Relaxed surfaces of Ti11Se4 (C2/m)

Miller indices refer to the conventional cell with roughly a = 25.6 Å, b = 3.4 Å, c = 19.3 Å, beta = 117.9°. A slab's termination, or an adsorbate's site, needn't be the most stable one. Unless it was free, the lattice is the bulk crystal's, which may come from another functional.

A (001) slab (24 Se and 66 Ti atoms), relaxed in r2SCAN with the first 44 atoms held:
90
Lattice="6.8611 0 0 -1.7103 12.8056 0 0 0 31.5286" pbc="T T F"
Se 0.005 8.384 11.934
Se 3.435 8.384 11.934
Ti 0 0 12.105
Ti 3.431 0 12.105
Se 1.716 4.421 12.276
Se 5.146 4.421 12.276
Ti 0.001 2.735 13.209
Ti 3.431 2.735 13.209
Ti 0.007 10.884 13.169
Ti 3.437 10.884 13.169
Ti 0 6.053 13.295
Ti 3.43 6.053 13.295
Ti 1.719 8.587 13.789
Ti 5.15 8.587 13.789
Ti 1.714 0.834 14.238
Ti 5.145 0.834 14.238
Ti 1.718 4 14.94
Ti 5.148 4 14.94
Se 1.718 6.545 15.249
Se 5.148 6.545 15.249
Ti 1.72 11.58 15.441
Ti 5.151 11.58 15.441
Se 0.005 9.591 15.502
Se 3.435 9.591 15.502
Ti 0.003 2.148 16.308
Ti 3.433 2.148 16.308
Se 1.719 0.214 16.86
Se 5.149 0.214 16.86
Ti 0.004 5.62 17.031
Ti 3.434 5.62 17.031
Ti 1.719 8.337 17.092
Ti 5.149 8.337 17.092
Se 1.719 3.683 17.562
Se 5.15 3.683 17.562
Ti 0.008 10.529 17.963
Ti 3.439 10.529 17.963
Ti 1.728 12.67 18.834
Ti 5.158 12.67 18.834
Ti 0.004 7.886 19.207
Ti 3.435 7.886 19.207
Ti 1.719 5.614 19.388
Ti 5.15 5.614 19.388
Ti 0.005 3.294 19.474
Ti 3.435 3.294 19.474
Se -0.002 12.664 7.42
Se 3.429 12.664 7.42
Ti 1.706 10.802 8.157
Ti 5.136 10.802 8.157
Se 1.713 3.169 8.707
Se 5.143 3.169 8.707
Ti -0.005 1.211 8.883
Ti 3.426 1.211 8.883
Se 0.004 6.347 8.996
Se 3.435 6.347 8.996
Ti 0.004 8.824 9.202
Ti 3.434 8.824 9.202
Ti -0.001 11.997 10.031
Ti 3.43 11.997 10.031
Ti -0.001 4.261 10.356
Ti 3.43 4.261 10.356
Ti 1.72 6.722 10.911
Ti 5.151 6.722 10.911
Ti 1.727 10.055 11.002
Ti 5.157 10.055 11.002
Ti 1.711 1.896 11.071
Ti 5.141 1.896 11.071
Se 1.709 1.435 20.012
Se 5.139 1.435 20.012
Ti 1.726 10.086 20.053
Ti 5.157 10.086 20.053
Se 1.717 7.606 21.208
Se 5.147 7.606 21.208
Ti 0.028 11.827 21.195
Ti 3.459 11.827 21.195
Ti 1.742 3.411 21.782
Ti 5.173 3.411 21.782
Ti 0.039 5.669 21.797
Ti 3.47 5.669 21.797
Ti -0.026 1.127 21.957
Ti 3.405 1.127 21.957
Ti -0.029 9.346 22.276
Ti 3.401 9.346 22.276
Ti 1.779 11.429 23.247
Ti 5.209 11.429 23.247
Se 1.788 5.197 23.756
Se 5.218 5.197 23.756
Ti 0.136 3.208 23.968
Ti 3.567 3.208 23.968
Ti 1.729 0.916 24.052
Ti 5.16 0.916 24.052

A (001) slab (24 Se and 66 Ti atoms, net moment 2.1 μB), relaxed in r2SCAN with the first 48 atoms held:
90
Lattice="6.8611 0 0 -1.7103 12.8056 0 0 0 31.7002" pbc="T T F"
Se 0.005 8.384 11.934
Se 3.435 8.384 11.934
Ti 0 0 12.105
Ti 3.431 0 12.105
Se 1.716 4.421 12.276
Se 5.146 4.421 12.276
Ti 0.001 2.735 13.209
Ti 3.431 2.735 13.209
Ti 0.007 10.884 13.169
Ti 3.437 10.884 13.169
Ti 0 6.053 13.295
Ti 3.43 6.053 13.295
Ti 1.719 8.587 13.789
Ti 5.15 8.587 13.789
Ti 1.714 0.834 14.238
Ti 5.145 0.834 14.238
Ti 1.718 4 14.94
Ti 5.148 4 14.94
Se 1.718 6.545 15.249
Se 5.148 6.545 15.249
Ti 1.72 11.58 15.441
Ti 5.151 11.58 15.441
Se 0.005 9.591 15.502
Se 3.435 9.591 15.502
Ti 0.003 2.148 16.308
Ti 3.433 2.148 16.308
Se 1.719 0.214 16.86
Se 5.149 0.214 16.86
Ti 0.004 5.62 17.031
Ti 3.434 5.62 17.031
Ti 1.719 8.337 17.092
Ti 5.149 8.337 17.092
Se 1.719 3.683 17.562
Se 5.15 3.683 17.562
Ti 0.008 10.529 17.963
Ti 3.439 10.529 17.963
Ti 1.728 12.67 18.834
Ti 5.158 12.67 18.834
Ti 0.004 7.886 19.207
Ti 3.435 7.886 19.207
Ti 1.719 5.614 19.388
Ti 5.15 5.614 19.388
Ti 0.005 3.294 19.474
Ti 3.435 3.294 19.474
Ti 1.718 10.066 20.014
Ti 5.148 10.066 20.014
Se 1.719 1.418 20.059
Se 5.15 1.418 20.059
Se -0.025 12.679 7.398
Ti 1.697 10.858 8.167
Ti 4.981 10.968 8.203
Se 5.141 3.11 8.68
Se 1.711 3.181 8.718
Ti 3.416 1.197 8.932
Ti -0.004 1.199 8.958
Se 0.005 6.381 8.994
Se 3.435 6.37 8.991
Ti -0.035 8.883 9.194
Ti 3.434 8.862 9.182
Ti 0.007 11.998 10.032
Ti 3.399 11.991 10.034
Ti -0.002 4.274 10.345
Ti 3.433 4.269 10.346
Ti 1.723 6.721 10.908
Ti 5.149 6.726 10.905
Ti 1.729 10.05 11.003
Ti 5.167 10.053 10.996
Ti 1.714 1.9 11.072
Ti 5.132 1.897 11.082
Se 1.701 7.583 21.162
Se 5.136 7.623 21.215
Ti 0.006 11.786 21.173
Ti 3.431 11.787 21.238
Ti 1.695 3.412 21.795
Ti 5.141 3.421 21.796
Ti -0.026 5.677 21.785
Ti 3.395 5.675 21.79
Ti 0.03 1.104 21.987
Ti 3.464 1.149 21.983
Ti 3.4 9.258 22.337
Ti -0.029 9.283 22.358
Ti 5.142 11.393 23.216
Ti 1.602 11.512 23.337
Se 1.66 5.233 23.74
Se 5.089 5.247 23.746
Ti -0.114 3.273 23.963
Ti 3.338 3.267 23.991
Ti 1.718 0.985 24.076
Ti 5.146 0.991 24.067
Se 1.722 9.21 24.28

A (20-1) slab (24 Se and 66 Ti atoms), relaxed in r2SCAN with the first 32 atoms held:
90
Lattice="6.8611 0 0 1.7127 17.4146 0 0 0 26.9418" pbc="T T F"
Ti 1.719 0.218 11.319
Ti 5.15 0.218 11.319
Ti 1.717 12.191 11.81
Ti 5.147 12.191 11.81
Ti 3.431 14.354 11.792
Ti 6.862 14.354 11.792
Se 3.431 10.234 11.963
Se 6.862 10.234 11.963
Ti 1.717 6.414 12.064
Ti 5.148 6.414 12.064
Ti 1.72 3.262 12.163
Ti 5.15 3.262 12.163
Se 1.717 16.178 12.671
Se 5.148 16.178 12.671
Ti 3.437 1.321 13.427
Ti 6.868 1.321 13.427
Ti 1.713 9.375 13.746
Ti 5.143 9.375 13.746
Ti 3.436 4.679 13.796
Ti 6.867 4.679 13.796
Se 3.432 7.372 13.832
Se 6.863 7.372 13.832
Ti 3.431 11.877 14.113
Ti 6.861 11.877 14.113
Ti 1.721 13.979 14.12
Ti 5.151 13.979 14.12
Ti 3.433 16.669 14.6
Ti 6.863 16.669 14.6
Ti 1.72 2.777 15.072
Ti 5.151 2.777 15.072
Ti 1.72 6.3 15.545
Ti 5.151 6.3 15.545
Se 3.469 12.885 7.381
Se 6.9 12.885 7.381
Ti 1.76 10.899 7.636
Ti 5.191 10.899 7.636
Se 3.433 4.358 7.775
Se 6.864 4.358 7.775
Ti 3.405 8.71 8.081
Ti 6.835 8.71 8.081
Ti 1.717 6.14 8.707
Ti 5.147 6.14 8.707
Ti 0.037 0.26 8.958
Ti 3.468 0.26 8.958
Ti 1.708 2.706 8.956
Ti 5.139 2.706 8.956
Ti 1.755 13.763 9.178
Ti 5.185 13.763 9.178
Se 3.462 15.78 9.468
Se 6.893 15.78 9.468
Ti 3.46 11.533 9.667
Ti 6.891 11.533 9.667
Se 3.428 7.277 10.328
Se 6.858 7.277 10.328
Ti 1.71 9.206 10.258
Ti 5.14 9.206 10.258
Ti 3.431 4.669 10.472
Ti 6.862 4.669 10.472
Se 3.432 2.034 10.778
Se 6.862 2.034 10.778
Ti 3.46 8.988 15.984
Ti 6.891 8.988 15.984
Ti 1.723 11.17 16.114
Ti 5.153 11.17 16.114
Se 1.73 15.614 16.302
Se 5.16 15.614 16.302
Ti 3.435 0.9 16.398
Ti 6.866 0.9 16.398
Ti 3.416 13.609 16.422
Ti 6.846 13.609 16.422
Ti 3.423 4.193 16.791
Ti 6.854 4.193 16.791
Se 3.431 6.795 17.533
Se 6.862 6.795 17.533
Ti 3.505 16.711 17.999
Ti 6.936 16.711 17.999
Ti 1.66 2.279 18.089
Ti 5.09 2.279 18.089
Ti 1.737 8.681 18.101
Ti 5.168 8.681 18.101
Ti 3.323 10.906 18.239
Ti 6.753 10.906 18.239
Se 1.648 12.852 18.297
Se 5.079 12.852 18.297
Ti 1.703 5.217 18.653
Ti 5.134 5.217 18.653
Ti 3.366 0.796 19.558
Ti 6.796 0.796 19.558
Se 3.408 3.539 19.668
Se 6.839 3.539 19.668

A (100) slab (24 Se and 66 Ti atoms), relaxed in r2SCAN with the first 44 atoms held:
90
Lattice="6.8611 0 0 -3.4381 19.2493 0 0 0 28.3188" pbc="T T F"
Ti 0 18.432 11.591
Ti 3.43 18.432 11.591
Ti 1.717 4.961 11.874
Ti 5.147 4.961 11.874
Ti 0.005 2.517 12.064
Ti 3.436 2.517 12.064
Ti 0.002 7.236 12.138
Ti 3.433 7.236 12.138
Ti 0 11.955 12.212
Ti 3.43 11.955 12.212
Ti 1.719 9.511 12.402
Ti 5.149 9.511 12.402
Ti -0.003 15.289 12.685
Ti 3.428 15.289 12.685
Se 1.722 0.689 12.831
Se 5.152 0.689 12.831
Ti -1.716 17.42 13.679
Ti 1.714 17.42 13.679
Ti 0.003 4.978 14.035
Ti 3.433 4.978 14.035
Se -1.716 11.536 14.179
Se 1.714 11.536 14.179
Ti 1.72 2.856 14.341
Ti 5.151 2.856 14.341
Ti 1.716 7.274 14.335
Ti 5.146 7.274 14.335
Se -1.717 14.926 14.617
Se 1.714 14.926 14.617
Ti 0.006 0.249 14.79
Ti 3.437 0.249 14.79
Ti 0.003 9.608 14.785
Ti 3.433 9.608 14.785
Ti -0.005 13.115 15.414
Ti 3.425 13.115 15.414
Ti -0.001 16.514 15.771
Ti 3.43 16.514 15.771
Se 1.718 5.011 15.962
Se 5.149 5.011 15.962
Se 1.72 1.39 16.443
Se 5.151 1.39 16.443
Se 1.718 8.728 16.571
Se 5.149 8.728 16.571
Ti 0.003 6.744 16.654
Ti 3.434 6.744 16.654
Se 1.717 5.616 7.676
Se 5.148 5.616 7.676
Se -1.713 13.466 7.697
Se 1.718 13.466 7.697
Ti 0.002 7.552 7.825
Ti 3.432 7.552 7.825
Ti 0.002 11.513 7.8
Ti 3.432 11.513 7.8
Se 1.715 9.532 8.192
Se 5.146 9.532 8.192
Ti 0.003 4.873 9.568
Ti 3.433 4.873 9.568
Ti 0.001 14.164 9.564
Ti 3.432 14.164 9.564
Ti 1.718 7.208 9.905
Ti 5.148 7.208 9.905
Ti -1.721 11.72 9.877
Ti 1.71 11.72 9.877
Se 1.719 2.94 10.091
Se 5.149 2.94 10.091
Ti -0.001 9.543 10.21
Ti 3.43 9.543 10.21
Ti -1.748 16.372 10.718
Ti 1.683 16.372 10.718
Se -1.718 13.784 11.486
Se 1.713 13.784 11.486
Ti 0.001 3.221 16.465
Ti 3.432 3.221 16.465
Ti -1.694 11.387 16.871
Ti 1.736 11.387 16.871
Ti -1.786 18.104 16.988
Ti 1.645 18.104 16.988
Ti -1.706 14.734 17.277
Ti 1.724 14.734 17.277
Ti 0.01 9.78 18.277
Ti 3.44 9.78 18.277
Ti 0.005 12.933 18.475
Ti 3.436 12.933 18.475
Ti -0.034 16.29 18.691
Ti 3.397 16.29 18.691
Ti -1.89 11.329 19.942
Ti 1.54 11.329 19.942
Ti -1.877 14.512 20.128
Ti 1.554 14.512 20.128
Se -0.159 12.863 21.215
Se 3.271 12.863 21.215
